Relaxed structures from a DFT study of Co at the Σ11 (113)[1-10] symmetric tilt grain boundary in fcc Cu

They can include metastable forms and reference structures, such as a clean host or a free molecule. Learned potentials proposed many of the starting structures, and made any amorphous part.

A bicrystal and its third vector (CoCu175, net moment 2 μB), relaxed in r2SCAN:
176
Lattice="5.0567 -8.3857 0.0003 5.0567 8.3857 0.0001 0.0008 -0.0003 24.0062" pbc="T T T"
Cu 5.696 -6.271 0
Cu 1.903 -2.078 0
Cu 4.432 -2.078 0
Cu 6.96 -2.078 0
Cu 3.167 2.115 0
Cu 5.696 2.115 0
Cu 8.224 2.115 0
Cu 4.431 6.308 0
Cu 3.168 -3.996 1.195
Cu 5.696 -3.996 1.195
Cu 1.903 0.197 1.195
Cu 4.432 0.197 1.195
Cu 6.96 0.197 1.195
Cu 9.488 0.197 1.195
Cu 3.167 4.39 1.195
Cu 5.696 4.39 1.195
Cu 4.434 -5.913 2.203
Cu 3.169 -1.72 2.203
Cu 5.698 -1.72 2.203
Cu 8.225 -1.72 2.203
Cu 1.905 2.472 2.204
Cu 4.433 2.473 2.203
Cu 6.962 2.473 2.203
Cu 5.697 6.665 2.203
Cu 4.434 -3.623 3.327
Cu 6.963 -3.624 3.328
Cu 0.642 0.569 3.327
Cu 3.17 0.569 3.327
Cu 5.699 0.569 3.326
Cu 8.227 0.569 3.326
Cu 4.434 4.762 3.327
Cu 6.963 4.762 3.327
Cu 5.7 -5.535 4.374
Cu 1.908 -1.342 4.373
Cu 4.437 -1.343 4.373
Cu 6.965 -1.342 4.373
Cu 3.172 2.851 4.374
Cu 5.701 2.85 4.372
Cu 8.229 2.85 4.373
Cu 4.436 7.043 4.372
Cu 3.174 -3.244 5.472
Cu 5.702 -3.244 5.473
Cu 1.91 0.95 5.471
Cu 4.439 0.949 5.471
Cu 6.966 0.948 5.472
Cu 9.494 0.949 5.471
Cu 3.173 5.142 5.473
Cu 5.702 5.142 5.472
Cu 4.438 -5.152 6.529
Cu 6.968 -5.153 6.533
Cu 0.647 -0.96 6.528
Cu 3.175 -0.961 6.528
Cu 5.703 -0.96 6.53
Cu 8.233 -0.96 6.53
Cu 4.44 3.233 6.529
Cu 6.968 3.232 6.529
Cu 5.705 -7.054 7.628
Cu 1.913 -2.863 7.628
Cu 4.44 -2.86 7.629
Cu 6.969 -2.859 7.63
Cu 3.178 1.331 7.627
Cu 5.707 1.331 7.628
Cu 8.233 1.331 7.629
Cu 4.442 5.526 7.629
Cu 3.177 -4.774 8.675
Cu 5.705 -4.772 8.676
Cu 1.914 -0.583 8.675
Cu 4.441 -0.58 8.676
Cu 6.971 -0.581 8.676
Cu 9.501 -0.579 8.677
Cu 3.179 3.614 8.676
Cu 5.707 3.612 8.675
Cu 4.442 -6.678 9.8
Cu 3.181 -2.488 9.8
Cu 5.707 -2.482 9.8
Cu 8.238 -2.482 9.8
Co 1.916 1.708 9.802
Cu 4.447 1.706 9.8
Cu 6.973 1.708 9.8
Cu 5.708 5.898 9.8
Cu 4.445 -4.404 10.809
Cu 6.972 -4.396 10.811
Cu 0.651 -0.213 10.811
Cu 3.181 -0.213 10.811
Cu 5.71 -0.21 10.81
Cu 8.236 -0.21 10.81
Cu 4.442 3.981 10.808
Cu 6.972 3.983 10.81
Cu 5.713 -6.323 12.006
Cu 1.921 -2.132 12.004
Cu 4.449 -2.131 12.005
Cu 6.977 -2.125 12.005
Cu 3.184 2.063 12.006
Cu 5.714 2.065 12.006
Cu 8.24 2.065 12.006
Cu 4.448 6.255 12.005
Cu 4.449 -4.404 13.2
Cu 6.978 -4.4 13.2
Cu 0.658 -0.211 13.2
Cu 3.184 -0.211 13.199
Cu 5.713 -0.21 13.2
Cu 8.243 -0.21 13.2
Cu 4.45 3.981 13.2
Cu 6.978 3.983 13.2
Cu 4.447 -6.679 14.21
Cu 3.184 -2.486 14.208
Cu 5.712 -2.486 14.208
Cu 8.241 -2.486 14.208
Cu 1.92 1.708 14.208
Cu 4.449 1.707 14.21
Cu 6.976 1.707 14.209
Cu 5.712 5.9 14.208
Cu 3.182 -4.775 15.333
Cu 5.711 -4.775 15.331
Cu 1.918 -0.583 15.333
Cu 4.446 -0.582 15.332
Cu 6.975 -0.583 15.332
Cu 9.504 -0.582 15.332
Cu 3.182 3.611 15.331
Cu 5.711 3.611 15.333
Cu 5.709 -7.056 16.378
Cu 1.916 -2.863 16.378
Cu 4.445 -2.863 16.377
Cu 6.973 -2.863 16.378
Cu 3.18 1.33 16.377
Cu 5.709 1.33 16.379
Cu 8.236 1.33 16.379
Cu 4.444 5.523 16.378
Cu 4.443 -5.155 17.477
Cu 6.971 -5.154 17.477
Cu 0.65 -0.962 17.478
Cu 3.179 -0.962 17.478
Cu 5.707 -0.961 17.477
Cu 8.235 -0.962 17.477
Cu 4.442 3.231 17.477
Cu 6.971 3.231 17.478
Cu 3.176 -3.245 18.534
Cu 5.704 -3.245 18.534
Cu 1.912 0.948 18.534
Cu 4.44 0.948 18.534
Cu 6.969 0.948 18.535
Cu 9.497 0.948 18.534
Cu 3.176 5.14 18.534
Cu 5.704 5.14 18.534
Cu 5.703 -5.537 19.634
Cu 1.91 -1.344 19.634
Cu 4.439 -1.344 19.634
Cu 6.967 -1.344 19.633
Cu 3.174 2.849 19.634
Cu 5.702 2.849 19.634
Cu 8.231 2.849 19.634
Cu 4.438 7.041 19.634
Cu 4.436 -3.625 20.679
Cu 6.965 -3.625 20.679
Cu 0.644 0.568 20.679
Cu 3.172 0.568 20.679
Cu 5.7 0.568 20.679
Cu 8.229 0.568 20.679
Cu 4.436 4.761 20.679
Cu 6.965 4.761 20.679
Cu 4.435 -5.914 21.803
Cu 3.171 -1.721 21.803
Cu 5.699 -1.721 21.803
Cu 8.227 -1.721 21.803
Cu 1.906 2.471 21.803
Cu 4.435 2.472 21.803
Cu 6.963 2.472 21.803
Cu 5.699 6.664 21.803
Cu 3.169 -3.997 22.811
Cu 5.698 -3.997 22.811
Cu 1.905 0.196 22.811
Cu 4.434 0.196 22.811
Cu 6.962 0.196 22.811
Cu 9.49 0.196 22.811
Cu 3.169 4.389 22.811
Cu 5.698 4.389 22.811

A bicrystal and its third vector (CoCu65, net moment 1.8 μB), relaxed in r2SCAN:
66
Lattice="3.7926 -4.1928 0.0001 3.7926 4.1928 -0.0016 -0.0045 -0.0049 24.0924" pbc="T T T"
Cu 1.901 -2.067 0.002
Cu 4.43 -2.067 0.001
Cu 3.166 2.126 0
Cu 1.899 0.206 1.197
Cu 4.427 0.206 1.196
Cu 6.956 0.206 1.196
Cu 3.165 -1.712 2.212
Cu 5.692 -1.713 2.209
Cu 4.428 2.481 2.211
Cu 0.635 0.577 3.336
Cu 3.164 0.577 3.336
Cu 5.692 0.576 3.335
Cu 1.899 -1.337 4.388
Cu 4.429 -1.335 4.39
Cu 3.163 2.857 4.388
Cu 3.163 -3.239 5.491
Cu 1.899 0.954 5.488
Cu 4.428 0.954 5.489
Cu 3.163 -0.956 6.552
Cu 5.692 -0.957 6.556
Cu 4.428 3.236 6.551
Cu 4.428 -2.858 7.655
Cu 3.163 1.335 7.655
Cu 5.692 1.333 7.654
Cu 1.899 -0.58 8.708
Cu 4.425 -0.578 8.711
Cu 6.958 -0.578 8.71
Cu 3.163 -2.486 9.838
Co 1.899 1.707 9.838
Cu 4.427 1.707 9.836
Cu 0.634 -0.216 10.853
Cu 3.165 -0.216 10.853
Cu 5.692 -0.21 10.853
Cu 4.427 -2.137 12.051
Cu 3.16 2.056 12.05
Cu 5.69 2.063 12.051
Cu 0.632 -0.214 13.248
Cu 3.158 -0.214 13.248
Cu 5.687 -0.213 13.248
Cu 3.159 -2.488 14.262
Cu 1.895 1.704 14.263
Cu 4.424 1.705 14.261
Cu 1.895 -0.585 15.391
Cu 4.422 -0.585 15.387
Cu 6.953 -0.585 15.385
Cu 4.423 -2.866 16.438
Cu 3.159 1.327 16.438
Cu 5.687 1.327 16.438
Cu 3.159 -0.964 17.542
Cu 5.687 -0.963 17.539
Cu 4.423 3.229 17.541
Cu 3.159 -3.247 18.604
Cu 1.895 0.946 18.602
Cu 4.423 0.946 18.603
Cu 1.894 -1.344 19.707
Cu 4.423 -1.344 19.707
Cu 3.158 2.849 19.705
Cu 0.63 0.568 20.755
Cu 3.159 0.568 20.755
Cu 5.687 0.568 20.756
Cu 3.158 -1.721 21.884
Cu 5.687 -1.721 21.883
Cu 4.422 2.471 21.882
Cu 1.895 0.197 22.896
Cu 4.423 0.197 22.895
Cu 6.952 0.197 22.895

A bicrystal and its third vector (CoCu43, net moment 2 μB), relaxed in r2SCAN:
44
Lattice="5.0567 0 -0.0021 -1.2642 4.1928 -0.0005 -0.01 -0.0057 24.0547" pbc="T T T"
Cu 0.642 2.117 0.001
Cu 3.171 2.117 -0.001
Cu 1.905 0.198 1.194
Cu 4.433 0.199 1.195
Cu -0.624 2.474 2.209
Cu 1.904 2.473 2.207
Cu 0.641 0.57 3.33
Cu 3.168 0.57 3.33
Cu 0.64 2.852 4.383
Cu 3.168 2.852 4.379
Cu 1.903 0.952 5.479
Cu 4.431 0.952 5.477
Cu -0.628 3.237 6.539
Cu 1.903 3.236 6.541
Cu 0.638 1.337 7.637
Cu 3.167 1.338 7.638
Cu 0.637 3.617 8.691
Cu 3.165 3.621 8.694
Co 1.898 1.71 9.82
Cu 4.428 1.708 9.819
Cu -0.624 3.976 10.834
Cu 1.902 3.985 10.838
Cu 0.626 2.058 12.035
Cu 3.153 2.063 12.035
Cu -0.646 3.982 13.23
Cu 1.881 3.983 13.231
Cu 1.884 1.706 14.242
Cu 4.413 1.708 14.244
Cu 0.62 3.609 15.37
Cu 3.148 3.611 15.365
Cu 0.621 1.327 16.416
Cu 3.148 1.329 16.415
Cu -0.644 3.227 17.516
Cu 1.885 3.228 17.515
Cu 1.885 0.942 18.574
Cu 4.413 0.942 18.573
Cu 0.621 2.842 19.675
Cu 3.15 2.842 19.674
Cu 0.621 0.56 20.721
Cu 3.15 0.56 20.721
Cu -0.642 2.462 21.849
Cu 1.886 2.463 21.846
Cu 1.886 0.188 22.856
Cu 4.414 0.188 22.857
